Relaxed structures from a DFT study of the I2 stacking fault on (0001) in a random wurtzite Ga0.917In0.083N alloy

They can include metastable forms and reference structures, such as a clean host or a free molecule. Learned potentials proposed many of the starting structures, and made any amorphous part.

The alloy (Ga66In6N72), relaxed in r2SCAN:
144
Lattice="9.6423 -5.567 0 0 11.134 0 -1.6071 -0.9278 15.6965" pbc="T T T"
Ga 8.062 -2.809 0.343
Ga 0.015 0.012 0.334
In 6.407 -0.025 0.29
Ga 8.054 2.856 0.316
Ga 0.064 5.549 0.288
Ga 3.211 5.563 0.343
Ga 6.432 5.581 0.343
Ga 1.596 8.341 0.336
Ga 4.778 8.309 0.325
Ga 3.173 -0.032 0.37
Ga 1.619 2.785 0.363
Ga 4.832 2.827 0.387
N 0.135 5.503 2.227
N 4.783 -2.808 2.286
N 8.034 -2.775 2.327
N 0.022 0.023 2.291
N 3.186 -0.023 2.33
N 1.632 2.769 2.317
N 4.838 2.787 2.349
N 8.04 2.939 2.265
N 3.233 5.557 2.306
N 6.419 5.585 2.304
N 1.602 8.344 2.301
N 6.292 -0.067 2.394
Ga 8.045 -4.66 2.922
Ga 0.046 3.703 2.931
Ga 1.646 6.49 2.948
Ga 4.816 6.494 2.946
Ga 0.025 9.318 2.946
Ga 3.201 -1.869 2.963
Ga 6.368 -1.895 2.959
Ga 1.606 0.93 2.964
Ga 4.761 0.925 2.992
In 8.058 0.933 2.96
Ga 3.221 3.714 2.964
Ga 6.424 3.747 2.979
N 8.047 -4.784 4.856
N 3.185 -1.856 4.922
N 6.29 -1.803 4.896
N 1.594 0.929 4.928
N 4.782 0.931 4.947
N 3.226 3.723 4.922
N 0.126 3.789 4.87
N 1.621 6.508 4.913
N 4.814 6.506 4.906
N 0.016 9.258 4.907
N 6.426 3.686 4.96
N 8.041 0.903 5.076
Ga 6.414 5.57 5.534
Ga 4.772 -2.78 5.579
In 8.038 -2.784 5.569
Ga 0.009 -0.038 5.571
Ga 3.186 -0.011 5.575
Ga 6.386 0.009 5.591
Ga 1.633 2.785 5.563
Ga 4.794 2.77 5.563
Ga 8.068 2.775 5.578
Ga 0.047 5.581 5.607
Ga 3.219 5.576 5.557
Ga 1.607 8.343 5.568
N 4.81 -2.757 7.542
N -0.01 -0.005 7.543
N 3.173 -0.028 7.535
N 6.426 -0.009 7.55
N 4.688 2.71 7.515
N 8.176 2.713 7.507
N 1.568 2.77 7.526
N 3.221 5.582 7.518
N 6.429 5.737 7.471
N 1.628 8.337 7.529
N 0.034 5.546 7.561
N 8.038 -2.753 7.688
Ga 3.15 3.728 8.143
Ga 8.045 -4.614 8.211
Ga 3.204 -1.867 8.185
Ga 6.409 -1.849 8.227
Ga 1.595 0.926 8.192
Ga 4.788 0.871 8.155
Ga 8.06 0.896 8.178
Ga 0.01 3.721 8.225
In 6.444 3.732 8.153
Ga 1.617 6.497 8.191
Ga 4.809 6.534 8.181
Ga 0.046 9.268 8.186
N 3.207 -1.897 10.145
N 4.827 0.782 10.092
N 3.086 3.805 10.079
N 0.024 9.275 10.142
N 8.046 -4.628 10.161
N 6.424 -1.877 10.183
N 1.611 0.931 10.177
N 8.03 0.932 10.151
N -0.021 3.734 10.17
N 1.591 6.51 10.151
N 4.823 6.49 10.15
N 6.56 3.795 10.26
Ga 4.818 -2.794 10.807
Ga 8.044 -2.785 10.791
Ga 3.225 -0.056 10.773
Ga -0.018 -0.017 10.785
Ga 6.444 -0.029 10.801
Ga 1.577 2.821 10.78
In 4.792 2.78 10.804
Ga 8.085 2.779 10.83
Ga -0.006 5.58 10.804
Ga 3.192 5.604 10.799
Ga 6.448 5.619 10.843
Ga 1.601 8.344 10.792
N 8.066 -2.794 12.749
N -0.12 -0.079 12.728
N 3.354 -0.08 12.72
N 1.628 2.932 12.719
N 1.584 8.341 12.745
N 4.838 -2.799 12.771
N 6.45 -0.006 12.771
N 8.022 2.764 12.789
N -0.011 5.59 12.766
N 3.218 5.602 12.771
N 6.41 5.591 12.797
N 4.814 2.807 12.915
Ga 8.016 -4.635 13.423
Ga 3.206 -1.908 13.373
Ga 6.461 -1.877 13.375
In 1.621 0.927 13.413
Ga 4.863 0.937 13.424
Ga 8.033 0.927 13.422
Ga 0.003 3.741 13.394
Ga 6.442 3.739 13.432
Ga 1.594 6.497 13.41
Ga 4.818 6.505 13.433
Ga -0.021 9.244 13.42
Ga 3.217 3.769 13.457
N 3.062 -1.948 15.313
N 6.561 -1.934 15.324
N 8.065 -4.642 15.391
N 8.025 0.926 15.388
N 4.83 1.067 15.366
N 0.045 3.688 15.354
N 3.209 3.74 15.414
N 6.445 3.769 15.386
N 1.574 6.468 15.375
N 4.818 6.508 15.4
N -0.022 9.264 15.385
N 1.631 0.916 15.542

The alloy (Ga66In6N72), relaxed in r2SCAN:
144
Lattice="9.6423 -5.567 0 0 11.134 0 0 1.8557 15.6961" pbc="T T T"
Ga 8.032 -2.77 0.332
Ga 6.388 -0.047 0.334
Ga 0.027 0.08 0.315
In 8.014 2.783 0.283
Ga 0.021 5.543 0.343
Ga 3.226 5.563 0.338
Ga 1.674 8.332 0.289
Ga 4.823 8.339 0.335
Ga 3.209 -0.023 0.373
Ga 1.599 2.806 0.362
Ga 4.791 2.78 0.38
Ga 6.427 5.607 0.352
N 1.746 8.285 2.227
N 8.02 -2.767 2.296
N 3.21 -0.018 2.329
N 6.39 -0.027 2.293
N 9.637 0.007 2.327
N 1.613 2.812 2.313
N 4.8 2.778 2.337
N 3.242 5.546 2.296
N 6.438 5.565 2.322
N 4.842 8.335 2.3
N 0.008 11.29 2.263
N 7.902 2.722 2.389
Ga 6.42 -1.859 2.947
Ga 9.639 -1.874 2.932
Ga 1.656 6.481 2.922
Ga 4.809 0.922 2.962
Ga 7.975 0.894 2.956
Ga 1.63 0.968 2.955
Ga 3.208 3.714 2.966
Ga 6.374 3.714 2.996
Ga 4.828 6.492 2.954
Ga 8.026 6.527 2.965
In 0.028 9.283 2.96
Ga 3.258 9.263 2.958
N 6.421 -1.846 4.907
N 1.622 0.909 4.913
N 4.793 0.932 4.922
N 7.898 0.985 4.893
N 0.006 3.569 4.864
N 3.2 3.714 4.93
N 6.393 3.718 4.949
N 4.834 6.505 4.915
N 1.736 6.571 4.863
N 3.231 9.288 4.92
N 8.031 6.469 4.95
N 0.009 9.255 5.076
Ga 8.019 -2.784 5.536
Ga 3.215 -0.007 5.566
Ga 6.38 0.005 5.575
Ga 1.614 2.748 5.572
Ga 4.794 2.776 5.575
Ga 7.995 2.794 5.592
In 0.003 5.571 5.566
Ga 3.241 5.57 5.562
Ga 6.402 5.556 5.563
Ga 1.656 8.362 5.609
Ga 4.828 8.356 5.559
Ga 0.03 11.127 5.579
N 8.036 -2.617 7.474
N 3.235 -0.014 7.526
N 6.419 0.026 7.537
N 1.596 2.778 7.545
N 4.78 2.756 7.535
N 6.295 5.494 7.514
N 3.175 5.555 7.524
N 4.829 8.362 7.52
N 0.139 11.064 7.509
N 8.033 2.775 7.55
N 1.642 8.329 7.564
N 0.002 5.599 7.684
Ga 4.759 6.507 8.148
Ga 6.416 -1.816 8.178
Ga 1.654 0.916 8.188
Ga 4.812 0.914 8.179
Ga 8.015 0.935 8.225
Ga 0.009 3.74 8.211
Ga 3.2 3.711 8.189
Ga 6.395 3.655 8.155
Ga 1.616 6.502 8.225
In 8.048 6.512 8.16
Ga 0.025 9.246 8.179
Ga 3.227 9.282 8.19
N 6.43 -1.856 10.145
N 1.636 0.923 10.146
N 4.816 0.882 10.136
N 6.432 3.563 10.092
N 4.698 6.579 10.085
N 8.028 0.907 10.181
N 0.01 3.732 10.162
N 3.213 3.717 10.173
N 9.64 3.713 10.153
N 1.585 6.513 10.171
N 3.206 9.297 10.151
N 8.164 6.574 10.269
Ga 8.054 -2.726 10.832
Ga 3.218 -0.003 10.803
Ga 6.425 -0.008 10.81
Ga 4.821 2.721 10.756
Ga 1.585 2.768 10.781
Ga 8.05 2.752 10.8
Ga 0.001 5.576 10.803
Ga 3.181 5.603 10.788
In 6.4 5.553 10.824
Ga 1.613 8.36 10.792
Ga 4.807 8.382 10.793
Ga 0.054 11.129 10.831
N 1.473 2.708 12.722
N 4.93 2.687 12.69
N 3.228 5.715 12.732
N 1.625 8.369 12.745
N 8.016 -2.75 12.777
N 3.212 -0.002 12.768
N 6.445 -0.013 12.774
N 8.058 2.78 12.77
N 9.637 5.545 12.793
N 0.012 5.583 12.77
N 4.843 8.367 12.76
N 6.429 5.556 12.947
Ga 6.428 -1.847 13.426
Ga 9.614 -1.834 13.41
Ga 1.591 0.9 13.42
Ga 4.835 0.887 13.411
Ga 8.042 0.929 13.415
In 3.216 3.705 13.409
Ga 6.434 3.663 13.415
Ga 1.603 6.536 13.411
Ga 8.054 6.537 13.412
Ga 0.028 9.259 13.39
Ga 3.231 9.274 13.395
Ga 4.831 6.538 13.463
N 6.274 3.611 15.345
N 0.129 9.205 15.336
N 6.427 -1.832 15.39
N 1.605 0.93 15.388
N 4.791 0.898 15.378
N 8.033 0.94 15.388
N 0.01 3.771 15.367
N 1.627 6.493 15.383
N 4.831 6.495 15.422
N 8.055 6.663 15.355
N 3.258 9.254 15.352
N 3.187 3.699 15.534

The alloy (Ga66In6N72), relaxed in r2SCAN:
144
Lattice="9.6423 -5.567 0 0 11.134 0 1.6071 -0.9278 15.6971" pbc="T T T"
Ga 9.651 -5.548 0.342
Ga 7.996 -2.82 0.323
Ga 6.383 -0.025 0.343
In 9.617 -0.01 0.276
Ga 3.273 5.555 0.299
Ga 6.44 5.562 0.344
Ga 4.809 8.339 0.337
Ga 1.622 8.42 0.305
Ga 3.225 -0.011 0.363
Ga 1.623 2.772 0.38
Ga 4.862 2.783 0.374
Ga 8.034 2.822 0.35
N 3.346 5.506 2.236
N 9.635 -5.547 2.303
N 7.997 -2.804 2.284
N 3.231 0.007 2.313
N 6.395 -0.016 2.308
N 4.866 2.768 2.325
N 8.044 2.782 2.32
N 6.454 5.557 2.307
N 4.813 8.342 2.301
N 1.608 8.501 2.255
N 9.502 -0.063 2.382
N 1.598 2.8 2.356
Ga 8.033 -4.636 2.946
Ga 1.616 0.907 2.931
Ga 3.269 3.701 2.932
Ga 4.864 6.488 2.948
Ga 6.412 -1.864 2.953
Ga 9.576 -1.887 2.966
Ga 3.233 -1.828 2.956
Ga 4.818 0.927 2.965
Ga 7.971 0.926 2.98
Ga 6.444 3.716 2.968
Ga 9.633 3.743 2.964
In 1.624 6.498 2.963
N 8.03 -4.626 4.906
N 6.398 -1.854 4.915
N 9.502 -1.799 4.901
N 1.62 0.784 4.863
N 4.809 0.928 4.929
N 7.997 0.932 4.938
N 6.445 3.724 4.925
N 9.639 3.684 4.949
N 3.345 3.788 4.872
N 4.838 6.508 4.913
N 3.229 9.254 4.913
N 1.613 6.469 5.078
Ga 9.629 5.567 5.532
Ga 7.985 -2.778 5.579
Ga 3.223 -0.039 5.572
Ga 6.402 -0.011 5.572
Ga 9.599 0.012 5.593
In 1.611 2.786 5.566
Ga 4.851 2.785 5.564
Ga 8.011 2.768 5.56
Ga 3.264 5.58 5.608
Ga 6.435 5.577 5.558
Ga 1.637 8.341 5.581
Ga 4.823 8.342 5.566
N 9.643 -5.398 7.469
N 8.023 -2.757 7.542
N 3.203 -0.005 7.544
N 6.388 -0.028 7.53
N 7.903 2.707 7.511
N 4.782 2.77 7.528
N 6.434 5.581 7.519
N 1.746 8.282 7.51
N 4.842 8.337 7.527
N 9.639 -0.008 7.551
N 3.249 5.547 7.564
N 1.609 2.815 7.686
Ga 6.368 3.725 8.142
Ga 8.024 -4.603 8.177
Ga 3.262 -1.865 8.187
Ga 6.417 -1.866 8.182
Ga 9.622 -1.849 8.226
Ga 4.811 0.925 8.189
Ga 8.002 0.87 8.156
Ga 1.615 0.955 8.212
Ga 3.222 3.721 8.227
In 9.653 3.731 8.154
Ga 1.631 6.464 8.179
Ga 4.832 6.499 8.193
N 3.245 -1.854 10.143
N 6.418 -1.893 10.138
N 8.041 0.779 10.092
N 6.31 3.798 10.078
N 8.037 6.484 10.145
N 9.633 -1.878 10.183
N 1.612 0.944 10.164
N 4.828 0.929 10.172
N 3.19 3.733 10.176
N 1.603 6.501 10.153
N 4.806 6.515 10.156
N 9.767 3.794 10.259
Ga 9.66 -5.518 10.847
Ga 4.823 -2.783 10.805
Ga 8.021 -2.801 10.793
Ga 6.44 -0.058 10.778
Ga 3.196 -0.009 10.78
Ga 9.657 -0.03 10.8
Ga 1.606 2.786 10.802
Ga 4.794 2.817 10.768
In 8.011 2.768 10.821
Ga 3.211 5.582 10.804
Ga 6.406 5.599 10.794
Ga 1.659 8.357 10.818
N 8.025 -2.82 12.743
N 3.091 -0.056 12.721
N 6.567 -0.082 12.726
N 4.85 2.927 12.7
N 9.62 -5.553 12.805
N 4.816 -2.776 12.769
N 9.672 -0.009 12.77
N 1.613 2.787 12.773
N 3.208 5.595 12.769
N 6.427 5.585 12.763
N 1.606 8.357 12.768
N 8.043 2.77 12.938
Ga 6.445 -1.895 13.412
Ga 9.612 -1.881 13.368
Ga 1.579 0.938 13.429
In 4.835 0.933 13.415
Ga 3.227 3.736 13.375
Ga 6.445 3.749 13.443
Ga 9.662 3.726 13.447
Ga 1.61 6.526 13.39
Ga 4.817 6.503 13.41
Ga 8.02 6.49 13.424
Ga 3.2 9.271 13.41
Ga 8.084 0.896 13.46
N 9.49 -1.946 15.308
N 3.346 3.638 15.326
N 1.612 6.649 15.336
N 6.401 -1.875 15.379
N 3.226 -1.802 15.367
N 1.613 0.947 15.4
N 8.057 0.904 15.42
N 6.468 3.696 15.39
N 9.659 3.741 15.409
N 4.81 6.495 15.379
N 8.003 6.469 15.386
N 4.85 0.923 15.543

The alloy (Ga66In6N72), relaxed in r2SCAN:
144
Lattice="9.6423 -5.567 0 0 11.134 0 0 -1.8557 15.6965" pbc="T T T"
Ga 8.037 -4.653 0.328
Ga 6.414 -1.887 0.317
Ga 3.228 -1.845 0.322
In 8.024 0.927 0.31
Ga 0.021 3.641 0.285
Ga 6.398 3.743 0.328
Ga 1.679 6.516 0.295
Ga 4.827 6.514 0.344
Ga 0.025 9.292 0.33
Ga 1.591 0.909 0.367
Ga 4.783 0.925 0.382
Ga 3.208 3.74 0.363
N 0.005 3.549 2.234
N 1.745 6.563 2.241
N 8.032 -4.665 2.294
N 3.229 -1.834 2.289
N 6.414 -1.843 2.277
N 1.599 0.894 2.325
N 4.794 0.93 2.339
N 3.225 3.738 2.31
N 6.414 3.73 2.305
N 9.638 3.678 2.291
N 4.847 6.518 2.304
N 7.906 0.99 2.423
Ga 9.636 -5.604 2.923
Ga 4.818 -2.77 2.945
Ga 7.998 -2.808 2.905
Ga 1.647 2.756 2.921
Ga 6.426 5.576 2.942
Ga 1.635 8.374 2.932
Ga 3.202 -0.005 2.966
Ga 6.369 -0.012 2.993
Ga 4.82 2.793 2.952
Ga 8.007 2.821 2.994
In 0.033 5.538 2.965
Ga 3.264 5.584 2.954
N 4.791 -2.772 4.908
N 7.905 -2.709 4.852
N 0.003 -0.14 4.858
N 3.197 -0.002 4.93
N 6.39 -0.008 4.948
N 4.834 2.797 4.915
N 1.733 2.858 4.863
N 3.234 5.585 4.917
N 6.423 5.587 4.904
N 1.619 8.329 4.898
N 8.027 2.77 4.975
N 0.011 5.536 5.081
Ga 8.016 4.648 5.544
Ga 6.386 -3.692 5.558
In 9.638 -3.704 5.56
Ga 1.609 -0.966 5.568
Ga 4.79 -0.936 5.58
Ga 7.996 -0.916 5.598
Ga 6.399 1.838 5.561
Ga 3.24 1.857 5.56
Ga 1.662 4.651 5.609
Ga 4.831 4.651 5.558
Ga 0.03 7.412 5.575
Ga 3.216 7.422 5.563
N 6.423 -3.679 7.527
N 4.78 -0.955 7.537
N 1.594 -0.934 7.541
N 3.174 1.843 7.522
N 6.292 1.778 7.513
N 4.83 4.654 7.518
N 8.036 4.811 7.477
N 0.142 7.35 7.506
N 3.238 7.412 7.522
N 8.034 -0.938 7.553
N 1.645 4.618 7.564
N 0 1.888 7.68
Ga 4.757 2.797 8.142
In 8.049 2.801 8.146
Ga 4.814 -2.795 8.176
Ga 8.017 -2.775 8.23
Ga 6.396 -0.058 8.158
Ga 0.009 0.028 8.21
Ga 3.2 0 8.187
Ga 1.616 2.792 8.222
Ga 0.027 5.534 8.18
Ga 3.227 5.573 8.188
Ga 6.417 5.611 8.174
Ga 1.655 8.339 8.184
N 4.818 -2.824 10.132
N 6.436 -0.147 10.096
N 4.693 2.872 10.078
N 3.203 5.591 10.149
N 6.432 5.563 10.141
N 1.639 8.346 10.139
N 8.03 -2.804 10.187
N 0.008 0.013 10.161
N 3.215 0.007 10.169
N 9.639 0.002 10.156
N 1.583 2.804 10.169
N 8.164 2.861 10.252
Ga 6.421 -3.724 10.801
Ga 4.825 -0.985 10.76
Ga 8.051 -0.958 10.813
Ga 1.59 -0.944 10.775
In 6.399 1.85 10.81
Ga 0.006 1.855 10.798
Ga 3.18 1.893 10.781
Ga 1.611 4.652 10.796
Ga 4.803 4.675 10.787
Ga 8.052 4.684 10.836
Ga 0.054 7.423 10.821
Ga 3.22 7.425 10.802
N 1.487 -1.008 12.712
N 4.941 -1.008 12.698
N 3.222 2.007 12.723
N 6.436 -3.739 12.758
N 8.058 -0.934 12.796
N 0.021 1.842 12.761
N 9.639 1.846 12.777
N 8.01 4.64 12.79
N 1.621 4.666 12.754
N 4.832 4.666 12.752
N 3.22 7.436 12.765
N 6.414 1.866 12.925
Ga 9.617 -5.586 13.406
Ga 4.849 -2.809 13.409
Ga 8.043 -2.822 13.381
In 3.216 0.001 13.412
Ga 6.432 -0.01 13.424
Ga 1.598 2.824 13.403
Ga 8.048 2.787 13.441
Ga 0.03 5.577 13.395
Ga 3.23 5.584 13.399
Ga 6.425 5.563 13.424
Ga 1.595 8.326 13.42
Ga 4.815 2.842 13.453
N 8.041 -2.94 15.326
N 0.133 5.63 15.336
N 4.83 -2.77 15.376
N 0.009 -0.054 15.36
N 6.275 0.067 15.355
N 1.603 2.791 15.374
N 4.793 2.821 15.407
N 8.043 2.771 15.403
N 6.429 5.544 15.385
N 3.262 5.593 15.355
N 1.627 8.361 15.384
N 3.182 0.013 15.536

The alloy (Ga66In6N72), relaxed in r2SCAN:
144
Lattice="9.6423 -5.567 0 0 11.134 0 1.6071 0.9278 15.6978" pbc="T T T"
Ga 6.425 -1.885 0.324
Ga 9.663 -1.902 0.315
Ga 3.246 -1.839 0.293
In 8.038 0.921 0.318
Ga 6.391 3.747 0.324
Ga 9.64 3.753 0.311
Ga 1.649 6.472 0.292
Ga 4.82 6.512 0.335
Ga 8.029 6.494 0.338
Ga 1.589 0.902 0.367
Ga 4.799 0.922 0.376
Ga 3.202 3.723 0.367
N 1.611 6.338 2.239
N 3.345 9.349 2.239
N 9.647 -1.883 2.288
N 6.456 -1.837 2.291
N 1.592 0.888 2.318
N 4.843 0.938 2.331
N 3.217 3.699 2.324
N 6.396 3.728 2.3
N 9.508 3.779 2.26
N 4.833 6.518 2.289
N 8.021 6.514 2.306
N 8.025 0.937 2.435
Ga 8.038 -2.775 2.937
Ga 3.237 0.019 2.949
Ga 9.625 -0.037 2.947
Ga 1.613 2.747 2.92
Ga 3.255 5.552 2.925
Ga 6.422 5.58 2.944
In 1.609 8.341 2.931
Ga 4.865 8.367 2.941
Ga 6.42 -0.005 2.991
Ga 4.818 2.786 2.959
Ga 7.984 2.805 2.974
Ga 9.607 5.585 2.97
N 8.032 -2.767 4.9
N 3.227 -0.026 4.91
N 6.397 -0.001 4.943
N 9.529 0.06 4.887
N 1.619 2.64 4.856
N 4.812 2.783 4.926
N 8.007 2.794 4.935
N 3.344 5.644 4.865
N 6.44 5.582 4.908
N 4.839 8.367 4.908
N 9.632 5.54 4.954
N 1.61 8.324 5.054
Ga 9.628 -3.711 5.53
Ga 4.819 -0.936 5.576
Ga 8 -0.917 5.573
Ga 3.225 1.815 5.568
Ga 6.408 1.85 5.574
Ga 9.605 1.868 5.594
In 1.62 4.636 5.575
Ga 4.851 4.642 5.559
Ga 8.004 4.628 5.563
Ga 3.262 7.439 5.597
Ga 6.436 7.435 5.553
Ga 1.634 10.193 5.573
N 9.645 -3.543 7.467
N 4.843 -0.941 7.532
N 8.032 -0.899 7.537
N 3.205 1.849 7.541
N 6.392 1.831 7.533
N 9.642 1.849 7.549
N 4.782 4.628 7.521
N 7.9 4.566 7.514
N 6.436 7.439 7.514
N 1.747 10.133 7.504
N 3.249 7.404 7.556
N 1.612 4.67 7.691
Ga 6.364 5.584 8.142
In 9.657 5.586 8.149
Ga 8.026 -2.744 8.173
Ga 3.261 -0.012 8.186
Ga 6.422 -0.011 8.177
Ga 9.626 0.01 8.229
Ga 8.006 2.728 8.157
Ga 1.618 2.808 8.209
Ga 4.81 2.784 8.185
Ga 3.225 5.579 8.223
Ga 1.633 8.319 8.181
Ga 4.833 8.355 8.19
N 8.039 -2.79 10.141
N 3.245 -0.004 10.143
N 6.423 -0.04 10.134
N 8.045 2.637 10.094
N 6.299 5.657 10.077
N 9.638 -0.019 10.185
N 1.615 2.794 10.159
N 4.822 2.789 10.168
N 3.191 5.589 10.169
N 1.604 8.353 10.156
N 4.809 8.372 10.152
N 9.77 5.646 10.255
Ga 9.66 -3.664 10.839
Ga 4.826 -0.927 10.804
Ga 8.03 -0.941 10.796
Ga 3.196 1.84 10.779
Ga 6.433 1.8 10.759
Ga 9.659 1.826 10.813
Ga 1.612 4.637 10.794
In 8.004 4.633 10.809
Ga 4.787 4.675 10.778
Ga 3.217 7.435 10.799
Ga 6.408 7.459 10.792
Ga 1.659 10.207 10.823
N 3.09 1.779 12.718
N 6.551 1.779 12.696
N 4.829 4.786 12.718
N 9.618 -3.702 12.792
N 8.047 -0.956 12.751
N 4.827 -0.918 12.771
N 9.667 1.85 12.796
N 1.625 4.623 12.755
N 3.223 7.446 12.757
N 6.434 7.45 12.759
N 1.599 10.199 12.779
N 8.016 4.649 12.924
Ga 8.03 -2.783 13.425
Ga 3.2 -0.024 13.419
Ga 6.464 -0.024 13.4
Ga 9.653 -0.039 13.381
Ga 1.579 2.772 13.421
In 4.824 2.782 13.414
Ga 8.045 2.773 13.426
Ga 3.203 5.597 13.394
Ga 9.647 5.579 13.434
Ga 1.635 8.364 13.399
Ga 4.828 8.362 13.408
Ga 6.416 5.623 13.454
N 9.653 -0.156 15.323
N 1.74 8.426 15.342
N 8.028 -2.801 15.386
N 3.232 0.008 15.383
N 6.456 0.015 15.361
N 1.613 2.746 15.385
N 7.899 2.85 15.359
N 3.211 5.548 15.355
N 6.388 5.598 15.409
N 9.629 5.576 15.389
N 4.844 8.363 15.373
N 4.794 2.782 15.539

The alloy (Ga66In6N72), relaxed in r2SCAN:
144
Lattice="9.6423 -5.567 0 0 11.134 0 -1.6071 0.9278 15.6959" pbc="T T T"
Ga 6.418 -1.902 0.324
Ga 3.23 -1.841 0.321
In 8.046 0.891 0.296
Ga 0.02 3.665 0.317
Ga 6.373 3.754 0.296
Ga 1.654 6.513 0.317
Ga 8.033 6.476 0.328
Ga 0.054 9.322 0.305
Ga 1.599 0.925 0.372
Ga 4.789 0.925 0.367
Ga 3.191 3.742 0.376
Ga 4.812 6.509 0.351
N 0.129 9.348 2.249
N 6.425 -1.883 2.293
N 3.239 -1.838 2.288
N 1.611 0.94 2.328
N 4.811 0.929 2.315
N 0.011 3.684 2.287
N 3.179 3.737 2.333
N 6.29 3.782 2.251
N 1.624 6.511 2.278
N 4.805 6.518 2.315
N 8.029 6.465 2.288
N 8.038 0.76 2.409
Ga 4.817 -2.773 2.945
Ga 8.042 -2.815 2.905
Ga 4.772 2.788 2.948
Ga 0.062 5.531 2.946
Ga 1.652 8.362 2.937
Ga 0.017 0.022 2.951
Ga 3.207 0.003 2.958
Ga 6.377 -0.042 2.962
Ga 1.602 2.782 2.964
In 8.031 2.796 2.961
Ga 3.212 5.584 2.96
Ga 6.4 5.59 2.955
N 8.049 -2.922 4.844
N 4.815 -2.768 4.905
N 3.185 0.002 4.918
N 6.288 0.058 4.897
N 1.599 2.781 4.929
N 4.797 2.782 4.914
N 6.425 5.54 4.943
N 0.147 5.631 4.883
N 3.231 5.581 4.919
N 1.626 8.364 4.905
N 0.009 11.11 4.91
N 8.038 2.761 5.079
Ga 6.416 7.424 5.525
Ga 4.772 -0.921 5.58
In 8.04 -0.924 5.563
Ga 0.009 1.818 5.568
Ga 3.196 1.847 5.567
Ga 6.388 1.865 5.599
Ga 1.647 4.635 5.574
Ga 4.798 4.621 5.551
Ga 8.063 4.63 5.583
Ga 0.051 7.434 5.599
Ga 3.222 7.433 5.558
Ga 1.606 10.2 5.564
N 6.43 -3.543 7.462
N 1.629 -0.94 7.523
N 4.812 -0.901 7.541
N 3.179 1.83 7.528
N -0.01 1.851 7.54
N 1.571 4.625 7.532
N 4.688 4.562 7.505
N 8.174 4.57 7.512
N 3.221 7.437 7.518
N 6.426 1.848 7.554
N 0.035 7.404 7.557
N 8.037 -0.896 7.683
Ga 3.154 5.581 8.143
Ga 8.044 -2.757 8.206
Ga 4.812 -2.746 8.174
Ga 0.048 -0.01 8.184
Ga 3.205 -0.01 8.177
Ga 6.41 0.008 8.229
Ga 4.79 2.727 8.159
Ga 1.597 2.781 8.186
Ga 8.061 2.751 8.18
Ga 0.009 5.577 8.22
In 6.439 5.587 8.151
Ga 1.618 8.356 8.188
N 0.032 -0.003 10.141
N 3.209 -0.039 10.133
N 4.829 2.637 10.097
N 3.088 5.656 10.079
N 4.826 8.342 10.142
N 1.595 8.373 10.148
N 8.041 -2.771 10.157
N 6.423 -0.02 10.187
N 1.61 2.789 10.169
N 8.031 2.786 10.156
N -0.024 5.59 10.166
N 6.555 5.646 10.257
Ga 6.447 -3.665 10.842
Ga 1.613 -0.927 10.802
Ga 4.813 -0.943 10.796
Ga 8.042 -0.929 10.794
Ga -0.018 1.843 10.774
Ga 3.219 1.798 10.764
Ga 6.445 1.825 10.812
In 4.791 4.633 10.815
Ga 8.089 4.64 10.821
Ga 1.571 4.677 10.776
Ga 0.004 7.436 10.797
Ga 3.194 7.46 10.788
N -0.123 1.785 12.711
N 3.336 1.775 12.703
N 1.608 4.792 12.716
N 4.827 -0.96 12.752
N 1.615 -0.917 12.765
N 8.058 -0.942 12.757
N 6.454 1.847 12.797
N 8.035 4.634 12.776
N 6.405 7.428 12.798
N 0.011 7.451 12.755
N 3.218 7.453 12.753
N 4.802 4.65 12.932
Ga 8.01 -2.794 13.421
Ga 3.245 -0.029 13.41
Ga 6.436 -0.048 13.373
In 1.609 2.79 13.409
Ga 4.832 2.77 13.427
Ga 8.065 2.799 13.395
Ga -0.013 5.609 13.405
Ga 3.194 5.629 13.446
Ga 6.441 5.572 13.439
Ga 4.814 8.345 13.427
Ga 1.615 8.366 13.409
Ga -0.004 11.119 13.409
N 6.431 -0.183 15.31
N -1.476 8.429 15.337
N 8.044 -2.82 15.385
N 0.043 0.034 15.364
N 3.232 0.006 15.378
N 4.691 2.843 15.363
N -0.011 5.579 15.375
N 3.159 5.608 15.394
N 6.436 5.553 15.4
N 4.811 8.315 15.389
N 1.636 8.373 15.373
N 1.582 2.805 15.532
